Relaxed structures from a DFT study of Fe on W's site beside a vacancy of S in free-standing monolayer 2H-WS2

They can include metastable forms and reference structures, such as a clean host or a free molecule. Learned potentials proposed many of the starting structures, and made any amorphous part.

A slab (FeS71W35, charge +2, net moment 2 μB), relaxed in r2SCAN+rVV10:
107
Lattice="19.0199 0 0 -9.5099 16.4717 0 0 0 19" pbc="T T F"
S 3.184 1.811 7.915
S 15.82 1.847 7.932
S -0.047 1.853 7.896
S -1.602 4.606 7.931
S 1.584 4.58 7.931
S 0.001 7.326 7.948
S -6.329 12.774 7.908
S 3.165 12.807 7.948
S 6.335 12.809 7.931
S 9.533 12.808 7.915
S -4.718 15.565 7.908
S 4.719 15.556 7.931
S 7.881 15.584 7.896
S 6.349 1.835 7.966
S 9.507 1.836 7.97
S 12.662 1.839 7.96
S 4.765 4.566 7.954
S 7.927 4.575 7.975
S 11.086 4.58 7.975
S 14.248 4.586 7.96
S -3.178 7.324 7.961
S 3.177 7.316 7.954
S 6.347 7.316 7.967
S 9.51 7.318 7.975
S 12.673 7.319 7.97
S -4.755 10.054 7.96
S -1.583 10.062 7.955
S 1.589 10.063 7.954
S 4.762 10.061 7.954
S 7.938 10.06 7.954
S 11.094 10.054 7.966
S -3.163 12.806 7.952
S 0.003 12.811 7.955
S -1.575 15.562 7.96
S 1.577 15.561 7.961
S -8.043 15.624 8.214
Fe 18.779 0.138 9.355
W 9.509 0.004 9.531
W 12.675 0.006 9.52
W 1.574 2.728 9.462
W 4.744 2.733 9.516
W 7.926 2.745 9.538
W 11.089 2.747 9.536
W -1.592 2.773 9.479
W 14.254 2.751 9.517
W -0.005 5.487 9.502
W 3.173 5.474 9.509
W 6.337 5.486 9.533
W 9.505 5.492 9.542
W 12.675 5.493 9.536
W 15.841 5.49 9.52
W -1.583 8.233 9.52
W 1.588 8.23 9.515
W 4.759 8.233 9.523
W 7.927 8.24 9.533
W 11.095 8.234 9.538
W 14.26 8.233 9.531
W -6.335 10.98 9.526
W -3.169 10.975 9.518
W 0.002 10.979 9.518
W 3.176 10.98 9.515
W 6.355 10.985 9.509
W 9.515 10.995 9.516
W -7.855 13.67 9.455
W -4.771 13.735 9.496
W -1.58 13.728 9.518
W 1.587 13.725 9.52
W 4.755 13.732 9.502
W 7.934 13.743 9.462
W -6.257 16.438 9.455
W -3.167 16.467 9.526
W 6.312 16.463 9.479
S 0.008 1.737 10.955
S 3.126 1.742 11.041
S 9.564 12.893 11.041
S 8.009 15.595 10.955
S 6.329 1.827 11.088
S 9.508 1.828 11.103
S 12.682 1.83 11.091
S 15.86 1.824 11.05
S 1.576 4.54 11.051
S -1.581 4.569 11.072
S 4.741 4.559 11.086
S 7.918 4.575 11.103
S 11.092 4.577 11.104
S 14.265 4.573 11.091
S -3.166 7.318 11.088
S 0.005 7.31 11.077
S 3.169 7.307 11.078
S 6.337 7.322 11.094
S 9.506 7.326 11.103
S 12.68 7.322 11.103
S -4.75 10.067 11.09
S -1.582 10.064 11.083
S 1.591 10.062 11.079
S 4.766 10.073 11.078
S 7.932 10.085 11.086
S 11.092 10.076 11.088
S -6.332 12.837 11.079
S -3.181 12.817 11.068
S 0.002 12.809 11.083
S 3.181 12.811 11.077
S 6.366 12.835 11.051
S -4.775 15.536 11.079
S -1.585 15.551 11.09
S 1.589 15.554 11.088
S 4.762 15.555 11.072

A slab (FeS71W35, charge +2), relaxed in r2SCAN+rVV10:
107
Lattice="19.0199 0 0 -9.5099 16.4717 0 0 0 19" pbc="T T F"
S -0.025 1.784 7.907
S 3.17 1.797 7.91
S 15.84 1.835 7.922
S -1.591 4.579 7.928
S 1.581 4.563 7.932
S -0.002 7.32 7.94
S 3.174 7.313 7.949
S 1.587 10.065 7.946
S 4.763 10.065 7.949
S -6.358 12.804 7.921
S 3.169 12.812 7.94
S 6.348 12.82 7.932
S 9.539 12.827 7.91
S -4.758 15.576 7.921
S 4.749 15.56 7.928
S 7.952 15.6 7.907
S 6.338 1.831 7.964
S 9.507 1.834 7.966
S 12.673 1.835 7.953
S 4.757 4.557 7.958
S 7.925 4.573 7.971
S 11.09 4.577 7.968
S 14.257 4.578 7.953
S -3.177 7.318 7.955
S 6.346 7.317 7.962
S 9.512 7.321 7.97
S 12.675 7.32 7.966
S -4.763 10.063 7.958
S -1.588 10.063 7.95
S 7.942 10.073 7.958
S 11.093 10.066 7.963
S -3.174 12.813 7.952
S 0 12.815 7.95
S -8.031 15.617 8.026
S -1.587 15.565 7.959
S 1.584 15.563 7.955
Fe 18.925 0.054 9.347
W 9.51 0.002 9.524
W 12.69 0.005 9.511
W -1.573 2.731 9.472
W 1.558 2.702 9.464
W 4.729 2.72 9.52
W 7.92 2.741 9.532
W 11.095 2.745 9.528
W 14.27 2.742 9.508
W -0.005 5.479 9.494
W 3.168 5.473 9.505
W 6.335 5.486 9.526
W 9.508 5.491 9.534
W 12.68 5.49 9.527
W 15.85 5.479 9.511
W -1.584 8.229 9.511
W 1.584 8.23 9.506
W 4.755 8.235 9.515
W 7.927 8.242 9.526
W 11.095 8.242 9.532
W 14.263 8.234 9.524
W -6.343 10.991 9.521
W -3.173 10.982 9.512
W 0 10.981 9.509
W 3.175 10.984 9.506
W 6.354 10.991 9.504
W 9.518 11.015 9.519
W -4.78 13.74 9.492
W -1.587 13.728 9.513
W 1.591 13.728 9.511
W 4.762 13.736 9.493
W -7.901 13.756 9.455
W 7.948 13.771 9.464
W -6.354 16.435 9.455
W -3.181 16.469 9.521
W 6.358 16.467 9.472
S 0.027 1.67 10.941
S 8.077 15.613 10.941
S 3.106 1.746 11.034
S 15.877 1.814 11.049
S 1.568 4.531 11.042
S 6.37 12.847 11.042
S -6.364 12.872 11.049
S 9.55 12.908 11.034
S -4.82 15.546 11.05
S 6.324 1.822 11.082
S 9.512 1.826 11.091
S 12.693 1.826 11.081
S -1.571 4.544 11.059
S 4.735 4.558 11.074
S 7.917 4.574 11.093
S 11.097 4.574 11.093
S 14.274 4.565 11.081
S -3.163 7.31 11.077
S 0.002 7.306 11.067
S 3.164 7.31 11.068
S 6.335 7.324 11.083
S 9.507 7.328 11.093
S 12.684 7.321 11.091
S -4.753 10.073 11.08
S -1.583 10.063 11.073
S 1.588 10.064 11.068
S 4.761 10.076 11.068
S 7.93 10.092 11.074
S 11.094 10.084 11.081
S -3.185 12.819 11.066
S 0.003 12.81 11.073
S 3.184 12.816 11.067
S -1.591 15.551 11.08
S 1.597 15.555 11.077
S 4.789 15.559 11.059

A slab (FeS71W35, charge +2, net moment 4 μB), relaxed in r2SCAN+rVV10:
107
Lattice="19.0199 0 0 -9.5099 16.4717 0 0 0 19" pbc="T T F"
S 3.195 1.836 7.912
S 15.828 1.844 7.941
S -0.037 1.869 7.895
S -1.603 4.61 7.933
S 1.586 4.593 7.931
S -6.34 12.78 7.927
S 6.323 12.801 7.934
S 9.518 12.793 7.916
S 4.709 15.55 7.935
S -4.726 15.571 7.926
S 7.845 15.559 7.891
S 6.357 1.835 7.973
S 9.512 1.833 7.979
S 12.664 1.836 7.967
S 4.773 4.573 7.961
S 7.93 4.575 7.98
S 11.091 4.58 7.982
S 14.253 4.582 7.967
S -3.178 7.329 7.97
S 0 7.328 7.956
S 3.174 7.32 7.959
S 6.348 7.32 7.972
S 9.515 7.316 7.981
S 12.675 7.318 7.979
S -4.754 10.056 7.971
S -1.589 10.065 7.965
S 1.584 10.066 7.962
S 4.758 10.058 7.96
S 7.934 10.056 7.96
S 11.099 10.056 7.973
S -3.169 12.812 7.966
S -0.001 12.809 7.966
S 3.156 12.805 7.956
S -1.578 15.56 7.971
S 1.573 15.561 7.969
S -8.086 15.649 8.311
Fe 18.688 0.169 9.359
W 3.248 0.004 9.462
W 6.347 0 9.535
W 9.505 0 9.54
W 12.674 0.002 9.527
W 1.609 2.746 9.462
W 4.75 2.737 9.519
W 7.932 2.744 9.544
W 14.256 2.746 9.522
W -1.574 2.782 9.482
W 11.094 2.751 9.543
W -0.01 5.487 9.506
W 3.177 5.48 9.513
W 6.343 5.495 9.537
W 9.505 5.489 9.547
W 12.682 5.49 9.543
W 15.845 5.495 9.526
W -1.581 8.233 9.528
W 1.588 8.237 9.522
W 4.754 8.231 9.527
W 7.931 8.236 9.537
W 11.096 8.239 9.544
W 14.258 8.233 9.539
W -6.331 10.977 9.536
W -3.172 10.983 9.529
W -0.005 10.977 9.527
W 3.175 10.976 9.522
W 6.347 10.985 9.514
W 9.51 10.985 9.521
W -7.887 13.667 9.466
W -4.775 13.735 9.51
W -1.581 13.726 9.529
W 1.583 13.729 9.528
W 4.744 13.726 9.507
W 7.932 13.711 9.465
W 6.301 16.45 9.482
S 0.019 1.742 10.954
S 15.87 1.82 11.049
S 7.983 15.576 10.962
S 3.137 1.773 11.054
S 6.335 1.83 11.093
S 9.513 1.828 11.108
S 12.684 1.828 11.096
S 1.58 4.548 11.054
S -1.58 4.571 11.079
S 4.748 4.565 11.086
S 7.92 4.576 11.107
S 11.096 4.578 11.109
S 14.271 4.568 11.096
S -3.166 7.32 11.094
S 0.006 7.31 11.081
S 3.167 7.309 11.083
S 6.338 7.325 11.097
S 9.509 7.324 11.107
S 12.68 7.32 11.108
S -4.751 10.067 11.099
S -1.586 10.064 11.092
S 1.589 10.064 11.086
S 4.763 10.069 11.084
S 7.927 10.081 11.088
S 11.092 10.076 11.094
S -6.346 12.839 11.085
S -3.183 12.821 11.079
S 0 12.807 11.091
S 3.174 12.809 11.083
S 6.355 12.828 11.056
S 9.544 12.871 11.054
S -4.781 15.549 11.083
S 4.755 15.549 11.079
S -1.587 15.552 11.099
S 1.587 15.554 11.096

A slab (FeS71W35), relaxed in r2SCAN+rVV10:
107
Lattice="19.0199 0 0 -9.5099 16.4717 0 0 0 19" pbc="T T F"
S 3.142 1.844 7.923
S 15.877 1.844 7.923
S -1.593 4.565 7.908
S 1.592 4.565 7.908
S -0.001 7.332 7.939
S -6.332 12.8 7.934
S 6.331 12.8 7.934
S 9.509 12.795 7.922
S -7.946 15.549 7.894
S 7.944 15.548 7.893
S -4.752 15.556 7.933
S 4.751 15.556 7.933
S -0.001 1.669 7.998
S 6.33 1.84 7.963
S 9.509 1.838 7.979
S 12.689 1.84 7.963
S 4.754 4.572 7.969
S 7.923 4.575 7.985
S 11.096 4.575 7.985
S 14.264 4.572 7.969
S -3.174 7.312 7.961
S 3.173 7.312 7.961
S 6.34 7.314 7.977
S 9.509 7.313 7.983
S 12.679 7.314 7.977
S -4.757 10.059 7.965
S -1.588 10.069 7.957
S 1.587 10.068 7.956
S 4.756 10.058 7.965
S 7.923 10.055 7.964
S 11.096 10.055 7.964
S -3.167 12.811 7.954
S -0.001 12.816 7.96
S 3.166 12.811 7.954
S -1.585 15.565 7.963
S 1.584 15.565 7.963
Fe 9.509 16.299 9.298
W -1.491 2.767 9.436
W 1.49 2.767 9.436
W 3.143 0.007 9.461
W 6.325 0.006 9.515
W 9.509 0.003 9.531
W 12.694 0.006 9.515
W 15.876 0.007 9.461
W 4.724 2.741 9.516
W 7.913 2.742 9.541
W 11.106 2.742 9.541
W 14.295 2.741 9.515
W -3.152 5.472 9.519
W 0 5.476 9.479
W 3.15 5.472 9.519
W 6.33 5.487 9.541
W 9.509 5.487 9.549
W 12.688 5.487 9.541
W -4.751 8.23 9.532
W -1.585 8.232 9.513
W 1.584 8.232 9.513
W 4.75 8.23 9.532
W 7.923 8.235 9.539
W 11.096 8.235 9.539
W -6.344 10.987 9.52
W -3.172 10.983 9.521
W -0.001 10.982 9.519
W 3.171 10.983 9.521
W 6.343 10.986 9.52
W 9.509 10.987 9.514
W -7.927 13.746 9.465
W -4.764 13.73 9.503
W -1.589 13.731 9.521
W 1.588 13.731 9.521
W 4.763 13.73 9.503
W 7.926 13.746 9.465
S -8.05 15.674 10.911
S 8.049 15.673 10.911
S 3.039 1.836 11.028
S 15.98 1.835 11.027
S 9.509 12.853 11.044
S 6.304 1.824 11.089
S 9.509 1.827 11.099
S 12.715 1.824 11.089
S -1.52 4.524 11.06
S 1.519 4.524 11.06
S 4.728 4.559 11.089
S 7.915 4.57 11.107
S 11.104 4.57 11.107
S 14.291 4.559 11.089
S -3.154 7.304 11.084
S 0 7.3 11.061
S 3.153 7.303 11.084
S 6.331 7.32 11.102
S 9.509 7.323 11.106
S 12.688 7.32 11.102
S -4.757 10.072 11.086
S -1.585 10.062 11.08
S 1.584 10.062 11.08
S 4.756 10.072 11.086
S 7.927 10.081 11.088
S 11.092 10.081 11.088
S -6.363 12.844 11.062
S -3.182 12.82 11.077
S -0.001 12.814 11.081
S 3.181 12.82 11.077
S 6.362 12.843 11.062
S -4.798 15.569 11.052
S -1.599 15.56 11.084
S 1.598 15.56 11.084
S 4.797 15.569 11.052

A slab (FeS71W35, net moment 2 μB), relaxed in r2SCAN+rVV10:
107
Lattice="19.0199 0 0 -9.5099 16.4717 0 0 0 19" pbc="T T F"
S 3.171 1.846 7.898
S 15.849 1.846 7.898
S -1.595 4.56 7.913
S 1.594 4.559 7.914
S 0 7.318 7.948
S -6.326 12.797 7.936
S 6.326 12.797 7.936
S 9.51 12.809 7.941
S -7.934 15.537 7.9
S 7.933 15.537 7.899
S -4.743 15.551 7.921
S 4.742 15.551 7.92
S 0 1.66 8.039
S 6.339 1.842 7.951
S 9.51 1.839 7.964
S 12.68 1.842 7.95
S 4.759 4.581 7.96
S 7.925 4.581 7.974
S 11.094 4.581 7.974
S 14.26 4.581 7.959
S -3.172 7.312 7.961
S 3.172 7.312 7.962
S 6.341 7.321 7.974
S 9.51 7.322 7.979
S 12.678 7.321 7.974
S -4.755 10.058 7.966
S -1.586 10.061 7.958
S 1.585 10.061 7.958
S 4.754 10.058 7.966
S 7.925 10.062 7.968
S 11.094 10.062 7.968
S -3.164 12.805 7.951
S 0 12.809 7.955
S 3.163 12.805 7.951
S -1.582 15.56 7.95
S 1.581 15.56 7.95
W -1.546 2.736 9.427
W 1.545 2.736 9.428
Fe 9.509 16.269 9.357
W 3.175 0.031 9.451
W 6.332 0.004 9.503
W 9.51 0.003 9.518
W 12.687 0.004 9.503
W 15.845 0.03 9.451
W 4.737 2.746 9.505
W 7.919 2.746 9.528
W 11.1 2.746 9.527
W 14.283 2.746 9.504
W -3.157 5.473 9.517
W -0.001 5.462 9.49
W 3.156 5.473 9.517
W 6.335 5.49 9.534
W 9.51 5.491 9.54
W 12.684 5.49 9.534
W -4.751 8.229 9.532
W -1.584 8.226 9.518
W 1.583 8.226 9.518
W 4.75 8.229 9.532
W 7.923 8.239 9.538
W 11.096 8.239 9.538
W -6.341 10.986 9.523
W -3.168 10.98 9.521
W 0 10.978 9.519
W 3.168 10.98 9.521
W 6.341 10.986 9.523
W 9.509 10.992 9.521
W -7.904 13.742 9.48
W -4.757 13.729 9.501
W -1.586 13.729 9.514
W 1.585 13.729 9.514
W 4.756 13.729 9.5
W 7.903 13.742 9.48
S -8.004 15.661 10.936
S 8.003 15.661 10.936
S 3.079 1.832 11.033
S 15.94 1.832 11.032
S -4.785 15.572 11.047
S 4.784 15.572 11.046
S 6.315 1.826 11.075
S 9.51 1.828 11.087
S 12.704 1.826 11.075
S -1.54 4.507 11.051
S 1.539 4.507 11.051
S 4.737 4.562 11.082
S 7.919 4.571 11.097
S 11.101 4.571 11.097
S 14.282 4.562 11.082
S -3.157 7.3 11.085
S 0 7.29 11.067
S 3.156 7.3 11.085
S 6.334 7.32 11.099
S 9.51 7.324 11.102
S 12.686 7.32 11.099
S -4.753 10.069 11.087
S -1.583 10.059 11.081
S 1.583 10.059 11.081
S 4.752 10.069 11.087
S 7.926 10.082 11.091
S 11.093 10.082 11.091
S -6.345 12.838 11.07
S -3.175 12.819 11.074
S 0 12.814 11.077
S 3.174 12.819 11.074
S 6.345 12.838 11.07
S 9.509 12.859 11.051
S -1.595 15.561 11.074
S 1.595 15.561 11.074

A slab (FeS71W35, net moment 4 μB), relaxed in r2SCAN+rVV10:
107
Lattice="19.0199 0 0 -9.5099 16.4717 0 0 0 19" pbc="T T F"
S 3.198 1.845 7.928
S 15.822 1.845 7.927
S -1.612 4.582 7.937
S 1.612 4.582 7.937
S -7.834 15.485 7.874
S 7.834 15.485 7.874
S 6.351 1.844 7.977
S 9.51 1.84 7.992
S 12.669 1.844 7.977
S 4.767 4.587 7.989
S 7.929 4.585 8
S 11.091 4.585 8
S 14.252 4.587 7.989
S -3.176 7.32 7.987
S 0 7.317 7.977
S 3.175 7.32 7.987
S 6.344 7.324 7.999
S 9.51 7.325 8.003
S 12.676 7.324 7.999
S -4.748 10.053 7.99
S -1.583 10.059 7.984
S 1.582 10.058 7.983
S 4.747 10.053 7.99
S 7.925 10.064 7.988
S 11.095 10.064 7.988
S -6.303 12.775 7.959
S -3.154 12.8 7.975
S 0 12.805 7.982
S 3.153 12.8 7.975
S 6.302 12.775 7.959
S 9.51 12.82 7.968
S -4.718 15.549 7.954
S 4.717 15.549 7.953
S -1.574 15.557 7.977
S 1.574 15.557 7.977
S 0 1.673 8.237
Fe 9.51 16.203 9.361
W 3.193 0.018 9.481
W 6.35 0.004 9.532
W 9.51 0.002 9.547
W 12.67 0.004 9.532
W 15.827 0.018 9.48
W 4.754 2.748 9.534
W 14.266 2.748 9.534
W 1.613 2.785 9.464
W 17.406 2.785 9.464
W -3.165 5.49 9.548
W 0 5.464 9.52
W 3.165 5.49 9.548
W -1.586 8.227 9.545
W 1.585 8.227 9.545
W -6.333 10.975 9.547
W -3.163 10.976 9.548
W 0 10.975 9.547
W 3.163 10.976 9.548
W 6.333 10.975 9.546
W 9.51 10.995 9.54
W -7.869 13.739 9.499
W -4.742 13.719 9.527
W -1.581 13.726 9.542
W 1.581 13.726 9.542
W 4.742 13.719 9.527
W 7.869 13.739 9.499
W 7.924 2.75 9.556
W 11.095 2.75 9.556
W 6.342 5.496 9.561
W 9.51 5.496 9.566
W 12.677 5.496 9.561
W -4.752 8.231 9.558
W 4.752 8.231 9.558
W 7.924 8.243 9.562
W 11.095 8.243 9.562
S -7.919 15.592 11.017
S 7.919 15.593 11.016
S 3.109 1.831 11.064
S 6.328 1.828 11.106
S 9.51 1.83 11.116
S 12.691 1.828 11.105
S 15.911 1.83 11.064
S -1.558 4.536 11.09
S 1.558 4.537 11.09
S 4.748 4.569 11.11
S 7.923 4.576 11.125
S 11.097 4.576 11.125
S 14.271 4.569 11.109
S -3.162 7.312 11.116
S 0 7.292 11.094
S 3.162 7.312 11.116
S 6.339 7.326 11.125
S 9.51 7.33 11.126
S 12.681 7.326 11.125
S -4.749 10.066 11.114
S -1.581 10.057 11.11
S 1.581 10.057 11.11
S 4.748 10.066 11.114
S 7.929 10.086 11.114
S 11.09 10.086 11.114
S -6.328 12.817 11.093
S -3.167 12.813 11.104
S 0 12.809 11.107
S 3.167 12.814 11.104
S 6.328 12.817 11.093
S 9.51 12.87 11.056
S -4.761 15.568 11.072
S -1.588 15.558 11.105
S 1.587 15.558 11.105
S 4.761 15.568 11.071

A slab (FeS71W35, charge +1, net moment 1 μB), relaxed in r2SCAN+rVV10:
107
Lattice="19.0199 0 0 -9.5099 16.4717 0 0 0 19" pbc="T T F"
S -0.022 1.805 7.903
S 3.174 1.804 7.907
S 15.837 1.837 7.928
S -1.591 4.587 7.932
S 1.585 4.581 7.923
S 0 7.323 7.947
S -6.349 12.801 7.9
S -3.165 12.808 7.938
S 3.167 12.809 7.946
S 6.335 12.808 7.922
S 9.534 12.82 7.907
S -4.752 15.569 7.901
S 4.742 15.556 7.932
S 7.935 15.588 7.902
S 6.341 1.833 7.958
S 9.507 1.834 7.969
S 12.671 1.835 7.961
S 4.762 4.564 7.951
S 7.927 4.574 7.973
S 11.09 4.577 7.975
S 14.256 4.58 7.961
S -3.177 7.321 7.96
S 3.177 7.317 7.951
S 6.348 7.316 7.965
S 9.512 7.319 7.973
S 12.675 7.32 7.969
S -4.763 10.063 7.955
S -1.586 10.063 7.951
S 1.587 10.064 7.951
S 4.761 10.061 7.951
S 7.938 10.065 7.951
S 11.093 10.062 7.958
S 0.002 12.813 7.951
S -8.032 15.618 7.995
S -1.587 15.564 7.955
S 1.581 15.562 7.96
Fe 18.911 0.062 9.344
W -7.875 13.769 9.426
W -6.353 16.407 9.426
W 9.504 0.001 9.526
W 12.686 0.002 9.517
W -1.574 2.742 9.475
W 1.582 2.723 9.453
W 4.739 2.724 9.507
W 7.92 2.741 9.532
W 11.093 2.744 9.534
W 14.269 2.743 9.515
W 0 5.482 9.498
W 3.17 5.475 9.504
W 6.335 5.483 9.529
W 9.507 5.491 9.539
W 12.679 5.491 9.534
W 15.851 5.483 9.518
W -1.585 8.233 9.516
W 1.588 8.23 9.512
W 4.759 8.233 9.519
W 7.928 8.243 9.528
W 11.096 8.241 9.532
W 14.261 8.239 9.526
W -6.347 11 9.512
W -3.175 10.982 9.509
W 0 10.981 9.513
W 3.176 10.981 9.512
W 6.353 10.988 9.504
W 9.52 11.004 9.506
W -4.776 13.738 9.477
W -1.589 13.729 9.51
W 1.587 13.726 9.515
W 4.762 13.73 9.498
W 7.942 13.74 9.453
W -3.191 16.468 9.512
W 6.347 16.463 9.475
S 0.044 1.686 10.93
S 8.071 15.59 10.93
S 3.114 1.728 11.023
S 1.579 4.535 11.046
S 6.372 12.836 11.046
S -6.359 12.881 11.049
S 9.571 12.911 11.022
S -4.826 15.537 11.049
S 6.317 1.819 11.081
S 9.505 1.825 11.096
S 12.69 1.825 11.087
S 15.88 1.812 11.051
S -1.568 4.549 11.064
S 4.736 4.551 11.078
S 7.916 4.571 11.097
S 11.095 4.575 11.1
S 14.274 4.568 11.087
S -3.166 7.317 11.082
S 0.004 7.308 11.071
S 3.168 7.307 11.073
S 6.338 7.321 11.088
S 9.509 7.329 11.097
S 12.681 7.326 11.096
S -4.762 10.084 11.079
S -1.588 10.068 11.075
S 1.588 10.064 11.074
S 4.766 10.074 11.073
S 7.936 10.093 11.078
S 11.092 10.091 11.081
S -3.192 12.823 11.057
S -0.004 12.812 11.075
S 3.183 12.814 11.071
S -1.605 15.553 11.079
S 1.59 15.554 11.082
S 4.786 15.554 11.064

A slab (FeS71W35, charge +1, net moment 3 μB), relaxed in r2SCAN+rVV10:
107
Lattice="19.0199 0 0 -9.5099 16.4717 0 0 0 19" pbc="T T F"
S 3.194 1.834 7.91
S 15.831 1.841 7.942
S -0.038 1.874 7.896
S -1.6 4.611 7.934
S 1.587 4.59 7.93
S -6.341 12.783 7.922
S 6.327 12.802 7.931
S 9.518 12.79 7.911
S -4.731 15.572 7.922
S 4.714 15.551 7.935
S 7.864 15.566 7.896
S 6.354 1.833 7.968
S 9.511 1.833 7.974
S 12.668 1.836 7.966
S 4.77 4.572 7.955
S 7.931 4.575 7.975
S 11.092 4.577 7.978
S 14.254 4.582 7.965
S -3.177 7.327 7.967
S -0.001 7.331 7.953
S 3.176 7.321 7.954
S 6.348 7.317 7.967
S 9.513 7.316 7.975
S 12.677 7.319 7.975
S -4.756 10.059 7.965
S -1.587 10.067 7.961
S 1.585 10.066 7.958
S 4.757 10.06 7.955
S 7.935 10.056 7.956
S 11.099 10.052 7.968
S -3.17 12.811 7.96
S -0.003 12.812 7.961
S 3.16 12.806 7.953
S -1.579 15.561 7.965
S 1.575 15.559 7.967
S -8.082 15.648 8.29
Fe 18.715 0.173 9.362
W 3.239 0.005 9.461
W 9.507 0.002 9.536
W 12.674 0.003 9.525
W 1.606 2.74 9.463
W 4.755 2.74 9.516
W 7.929 2.746 9.539
W 11.094 2.745 9.539
W 14.261 2.747 9.521
W -1.577 2.783 9.483
W -0.004 5.492 9.505
W 3.174 5.483 9.509
W 6.341 5.488 9.532
W 9.509 5.491 9.542
W 12.679 5.492 9.539
W 15.845 5.493 9.525
W -1.584 8.238 9.525
W 1.588 8.233 9.518
W 4.758 8.233 9.523
W 7.928 8.237 9.532
W 11.096 8.233 9.539
W 14.262 8.237 9.535
W -6.335 10.981 9.531
W -3.173 10.98 9.525
W -0.001 10.981 9.523
W 3.173 10.979 9.519
W 6.348 10.981 9.51
W 9.514 10.985 9.516
W -4.773 13.737 9.507
W -1.586 13.729 9.525
W 1.583 13.724 9.525
W 4.75 13.728 9.506
W 7.937 13.711 9.464
W 11.126 13.665 9.46
W 6.309 16.445 9.484
W -3.167 16.467 9.531
S 0.019 1.75 10.957
S 15.872 1.817 11.049
S 7.999 15.579 10.959
S 3.14 1.773 11.053
S 6.333 1.828 11.09
S 9.51 1.828 11.104
S 12.687 1.828 11.094
S 1.582 4.548 11.053
S -1.577 4.575 11.077
S 4.746 4.566 11.084
S 7.921 4.576 11.103
S 11.096 4.575 11.104
S 14.27 4.57 11.094
S -3.166 7.321 11.092
S 0.005 7.314 11.08
S 3.17 7.31 11.08
S 6.338 7.322 11.093
S 9.508 7.324 11.103
S 12.682 7.322 11.104
S -4.754 10.07 11.096
S -1.585 10.068 11.088
S 1.589 10.063 11.082
S 4.763 10.07 11.08
S 7.929 10.079 11.085
S 11.093 10.073 11.09
S -6.348 12.84 11.081
S -3.185 12.82 11.076
S -0.002 12.81 11.088
S 3.177 12.809 11.08
S 6.36 12.827 11.054
S 9.544 12.868 11.054
S -4.784 15.549 11.081
S 4.758 15.549 11.078
S -1.588 15.553 11.096
S 1.586 15.552 11.092

A slab (FeS71W35, charge +1, net moment 1 μB), relaxed in HSE06:
107
Lattice="18.9535 0 0 -9.4768 16.4142 0 0 0 19" pbc="T T F"
S -0.027 1.822 7.916
S 3.165 1.804 7.913
S -1.589 4.58 7.946
S 1.58 4.573 7.931
S -6.316 12.743 7.896
S -3.143 12.758 7.939
S 6.307 12.759 7.933
S 9.497 12.771 7.915
S -4.718 15.512 7.896
S 4.715 15.5 7.947
S 7.885 15.526 7.916
S 6.325 1.828 7.964
S 9.477 1.827 7.98
S 12.626 1.829 7.977
S 15.78 1.832 7.95
S 4.748 4.551 7.958
S 7.901 4.558 7.982
S 11.053 4.561 7.988
S 14.205 4.565 7.976
S -3.166 7.297 7.972
S 0.001 7.3 7.959
S 3.167 7.294 7.961
S 6.327 7.291 7.974
S 9.48 7.293 7.983
S 12.632 7.293 7.98
S -4.742 10.024 7.963
S -1.576 10.026 7.96
S 1.584 10.029 7.962
S 4.744 10.025 7.961
S 7.909 10.027 7.959
S 11.056 10.023 7.965
S 0.006 12.766 7.96
S 3.155 12.764 7.96
S -1.575 15.509 7.962
S 1.575 15.507 7.973
S -7.985 15.552 7.991
Fe 18.83 0.07 9.378
W -7.826 13.715 9.411
W -6.315 16.335 9.411
W 9.471 0.001 9.533
W 12.637 0.002 9.529
W 1.584 2.725 9.457
W 4.728 2.716 9.505
W 7.894 2.731 9.537
W 11.054 2.735 9.543
W 14.216 2.735 9.528
W -1.575 2.752 9.489
W 0.001 5.466 9.507
W 3.161 5.459 9.508
W 6.314 5.464 9.533
W 9.475 5.473 9.545
W 12.635 5.474 9.543
W 15.794 5.469 9.528
W -4.742 8.211 9.533
W -1.578 8.206 9.523
W 1.584 8.203 9.519
W 4.744 8.204 9.524
W 7.901 8.214 9.533
W 11.058 8.212 9.537
W -3.16 10.943 9.511
W 0.002 10.942 9.519
W 3.165 10.941 9.519
W 6.33 10.947 9.51
W -6.322 10.959 9.513
W 9.489 10.962 9.506
W -4.75 13.685 9.47
W -1.58 13.679 9.512
W 1.581 13.678 9.524
W 4.744 13.68 9.508
W 7.908 13.68 9.459
W -3.175 16.409 9.512
W 6.306 16.402 9.49
S 0.042 1.714 10.949
S 3.111 1.713 11.013
S 1.579 4.525 11.049
S -6.327 12.837 11.043
S 9.549 12.865 11.014
S -4.805 15.475 11.042
S 8.013 15.521 10.95
S 6.295 1.812 11.078
S 9.47 1.818 11.099
S 12.642 1.82 11.094
S 15.82 1.81 11.059
S -1.564 4.548 11.074
S 4.722 4.534 11.076
S 7.888 4.555 11.098
S 11.055 4.56 11.104
S 14.221 4.556 11.094
S -3.155 7.297 11.086
S 0.006 7.286 11.075
S 3.16 7.282 11.075
S 6.317 7.295 11.089
S 9.476 7.305 11.098
S 12.637 7.303 11.099
S -1.582 10.035 11.076
S 1.583 10.028 11.077
S 4.75 10.036 11.076
S -4.743 10.051 11.078
S 7.912 10.058 11.078
S 11.055 10.057 11.079
S -3.179 12.778 11.052
S -0.005 12.766 11.077
S 3.169 12.766 11.076
S 6.347 12.784 11.051
S -1.6 15.497 11.078
S 1.58 15.498 11.087
S 4.756 15.495 11.075
